Relaxed structures: R-3m MgAl2Se4(0001) on F-43m GaAs(111)A

4 cells of MgAl2Se4(0001) on 4 of GaAs(111)A, with [11-20] along [10-1]; the film is strained by +3.1% and +3.1% in the plane and −1.5% along its normal. The learned potential PET-MAD placed the film on the substrate, for up to three pairs of terminations. DFT then relaxed up to 6 Å on each side of the interface, with the rest of the substrate held and the rest of the film rigid, and the same atoms of each slab alone.

The interface (16 Al, 28 As, 28 Ga, 8 Mg and 32 Se atoms), relaxed in r2SCAN+rVV10:
112
Lattice="7.9899 0 0 3.9949 6.9194 0 0 0 60.48" pbc="T T F"
Ga 7.99 0.002 7.153
As 4 2.304 8.019
As 7.991 2.205 8.443
As 5.91 5.815 8.434
As 10.081 5.816 8.44
Ga 3.998 0.146 9.101
Ga 2.131 3.383 9.095
Ga 5.864 3.388 9.101
Ga 0.01 0 9.662
As 5.997 3.462 11.629
As 9.984 3.462 11.624
As 7.992 6.913 11.628
As 0.001 0.001 11.964
Ga 1.998 1.153 12.517
Ga 5.992 1.153 12.517
Ga 3.995 4.613 12.517
Ga 7.99 4.613 12.517
As 1.998 1.153 14.964
As 5.992 1.153 14.964
As 3.995 4.613 14.964
As 7.99 4.613 14.964
Ga 3.995 2.307 15.779
Ga 7.99 2.307 15.779
Ga 5.992 5.766 15.779
Ga 9.987 5.766 15.779
As 3.995 2.307 18.225
As 7.99 2.307 18.225
As 5.992 5.766 18.225
As 9.987 5.766 18.225
Ga 0 0 19.041
Ga 3.995 0 19.041
Ga 1.998 3.46 19.041
Ga 5.992 3.46 19.041
As 0 0 21.487
As 3.995 0 21.487
As 1.998 3.46 21.487
As 5.992 3.46 21.487
Ga 1.998 1.153 22.303
Ga 5.992 1.153 22.303
Ga 3.995 4.613 22.303
Ga 7.99 4.613 22.303
As 1.988 1.147 24.743
As 6.002 1.153 24.741
As 3.999 4.622 24.741
As 7.999 4.618 24.762
Ga 3.994 2.305 25.522
Ga 7.99 2.304 25.603
Ga 5.991 5.767 25.603
Ga 10.005 5.776 25.609
As 3.979 2.296 28.012
As 7.978 2.031 28.076
As 5.749 5.891 28.077
As 10.275 5.932 28.083
Ga 6.126 3.535 28.213
Ga 9.834 3.563 28.212
Ga 8.003 6.734 28.212
Se 3.991 0.002 31.311
Se 7.986 0.002 31.268
Se 5.988 3.461 31.312
Se 9.983 3.462 31.311
Al 1.965 1.138 32.297
Al 6.017 1.138 32.297
Al 3.991 4.648 32.297
Al 7.986 4.615 32.299
Se 1.998 1.159 34.591
Se 5.991 1.159 34.591
Se 3.994 4.617 34.591
Se 7.989 4.618 34.59
Mg 3.995 0.005 35.986
Mg 7.99 0.005 35.986
Mg 5.992 3.465 35.986
Mg 9.987 3.465 35.986
Se 3.995 2.311 37.382
Se 7.99 2.311 37.382
Se 5.992 5.771 37.382
Se 9.987 5.771 37.382
Al 3.994 2.311 39.673
Al 7.989 2.311 39.673
Al 5.992 5.77 39.673
Al 9.986 5.77 39.673
Se 3.994 0.004 40.674
Se 7.989 0.004 40.674
Se 5.991 3.464 40.674
Se 9.986 3.464 40.674
Se 3.994 2.311 43.958
Se 7.989 2.311 43.958
Se 5.991 5.77 43.958
Se 9.986 5.77 43.958
Al 3.994 0.004 44.959
Al 7.989 0.004 44.959
Al 5.992 3.464 44.959
Al 9.986 3.464 44.959
Se 3.995 0.005 47.251
Se 7.99 0.005 47.251
Se 5.992 3.465 47.251
Se 9.988 3.465 47.251
Mg 3.995 2.312 48.646
Mg 7.99 2.312 48.646
Mg 5.992 5.771 48.646
Mg 9.987 5.771 48.646
Se 1.998 1.159 50.043
Se 5.993 1.159 50.043
Se 3.996 4.618 50.043
Se 7.991 4.618 50.043
Al 1.998 1.168 52.334
Al 5.993 1.168 52.334
Al 3.995 4.628 52.334
Al 7.99 4.628 52.334
Se 3.996 2.322 53.341
Se 7.991 2.322 53.341
Se 5.993 5.782 53.341
Se 9.988 5.782 53.341

The strained slab of R-3m MgAl2Se4(0001) alone (16 Al, 8 Mg and 32 Se atoms), relaxed in r2SCAN+rVV10:
56
Lattice="7.9899 0 0 3.9949 6.9194 0 0 0 35.84" pbc="T T F"
Se 5.978 3.452 6.896
Se 9.973 3.452 6.896
Se 7.976 6.912 6.896
Se 11.97 6.912 6.896
Al 1.982 1.147 7.903
Al 5.977 1.147 7.903
Al 3.979 4.606 7.903
Al 7.974 4.606 7.903
Se 1.982 1.157 10.193
Se 5.977 1.157 10.193
Se 3.98 4.617 10.193
Se 7.974 4.617 10.193
Mg 3.979 0.004 11.589
Mg 7.974 0.004 11.589
Mg 5.976 3.463 11.589
Mg 9.971 3.463 11.589
Se 3.979 2.31 12.985
Se 7.974 2.31 12.985
Se 5.976 5.77 12.985
Se 9.971 5.77 12.985
Al 3.978 2.309 15.276
Al 7.973 2.309 15.276
Al 5.976 5.769 15.276
Al 9.971 5.769 15.276
Se 3.978 0.003 16.277
Se 7.973 0.003 16.277
Se 5.975 3.463 16.277
Se 9.97 3.463 16.277
Se 3.978 2.309 19.561
Se 7.973 2.309 19.561
Se 5.976 5.769 19.561
Se 9.97 5.769 19.561
Al 3.978 0.003 20.562
Al 7.973 0.003 20.562
Al 5.976 3.463 20.562
Al 9.971 3.463 20.562
Se 3.979 0.004 22.853
Se 7.974 0.004 22.853
Se 5.977 3.464 22.853
Se 9.972 3.464 22.853
Mg 3.979 2.31 24.249
Mg 7.974 2.31 24.249
Mg 5.976 5.77 24.249
Mg 9.971 5.77 24.249
Se 1.982 1.157 25.646
Se 5.977 1.157 25.646
Se 3.98 4.617 25.646
Se 7.975 4.617 25.646
Al 1.982 1.167 27.936
Al 5.977 1.167 27.936
Al 3.979 4.627 27.936
Al 7.974 4.627 27.936
Se 3.98 2.321 28.944
Se 7.975 2.321 28.944
Se 5.978 5.78 28.944
Se 9.973 5.78 28.944

The interface (16 Al, 28 As, 28 Ga, 8 Mg and 32 Se atoms), relaxed in r2SCAN+rVV10:
112
Lattice="7.9899 0 0 3.9949 6.9194 0 0 0 60.48" pbc="T T F"
As 4.051 2.331 6.619
As 7.944 2.33 6.622
As 5.997 5.704 6.617
Ga 0.418 0.232 7.718
Ga 3.59 0.231 7.715
Ga 2.004 2.982 7.715
Ga 5.997 3.459 7.697
As 9.989 3.481 10.125
As 8.008 6.909 10.128
As 11.969 6.908 10.128
As 5.994 3.458 10.15
Ga 5.993 1.17 10.948
Ga 4.011 4.605 10.949
Ga 7.975 4.605 10.948
Ga 1.998 1.155 10.952
As 1.998 1.153 13.406
As 5.992 1.153 13.406
As 3.995 4.613 13.406
As 7.99 4.613 13.406
Ga 3.995 2.307 14.222
Ga 7.99 2.307 14.222
Ga 5.992 5.766 14.222
Ga 9.987 5.766 14.222
As 3.995 2.307 16.668
As 7.99 2.307 16.668
As 5.992 5.766 16.668
As 9.987 5.766 16.668
Ga 0 0 17.483
Ga 3.995 0 17.483
Ga 1.998 3.46 17.483
Ga 5.992 3.46 17.483
As 0 0 19.93
As 3.995 0 19.93
As 1.998 3.46 19.93
As 5.992 3.46 19.93
Ga 1.998 1.153 20.745
Ga 5.992 1.153 20.745
Ga 3.995 4.613 20.745
Ga 7.99 4.613 20.745
As 1.998 1.153 23.192
As 5.992 1.153 23.192
As 3.995 4.613 23.192
As 7.99 4.613 23.192
Ga 5.993 5.767 23.663
Ga 4.02 2.292 24.123
Ga 7.965 2.291 24.121
Ga 9.989 5.794 24.122
As 5.999 5.761 25.951
As 4.087 2.258 26.695
As 7.925 2.258 26.697
As 10.001 5.857 26.693
Ga 2.013 3.46 26.873
Ga 6.012 3.821 27.418
Ga 4.328 6.737 27.422
Ga 7.672 6.724 27.419
As 6.003 5.756 29.149
Se 2.007 3.39 31.785
Se 6.002 3.368 31.827
Se 3.979 6.867 31.831
Se 8.025 6.867 31.837
Al 2.007 1.083 32.809
Al 4.005 4.547 32.807
Al 8 4.546 32.809
Al 6.004 1.089 32.87
Se 2.013 1.09 35.104
Se 4.009 4.546 35.102
Se 8.008 4.546 35.103
Se 6.008 1.089 35.157
Mg 2.014 3.394 36.513
Mg 6.009 3.394 36.513
Mg 4.011 6.854 36.513
Mg 8.006 6.854 36.513
Se 4.011 2.241 37.91
Se 8.006 2.241 37.91
Se 6.009 5.7 37.91
Se 10.004 5.7 37.91
Al 4.01 2.24 40.2
Al 8.005 2.24 40.2
Al 6.008 5.7 40.2
Al 10.003 5.7 40.2
Se 2.013 3.394 41.202
Se 6.008 3.394 41.202
Se 4.01 6.853 41.202
Se 8.005 6.853 41.202
Se 4.01 2.24 44.486
Se 8.005 2.24 44.486
Se 6.008 5.7 44.486
Se 10.003 5.7 44.486
Al 2.013 3.394 45.487
Al 6.008 3.394 45.487
Al 4.01 6.853 45.487
Al 8.005 6.853 45.487
Se 2.014 3.395 47.778
Se 6.009 3.395 47.778
Se 4.011 6.854 47.778
Se 8.006 6.854 47.778
Mg 4.011 2.241 49.173
Mg 8.006 2.241 49.173
Mg 6.009 5.701 49.173
Mg 10.004 5.701 49.173
Se 2.014 1.088 50.571
Se 6.01 1.088 50.571
Se 4.012 4.548 50.571
Se 8.007 4.548 50.571
Al 2.014 1.098 52.861
Al 6.009 1.098 52.861
Al 4.012 4.558 52.861
Al 8.007 4.558 52.861
Se 4.012 2.252 53.869
Se 8.007 2.252 53.869
Se 6.01 5.711 53.869
Se 10.005 5.711 53.869
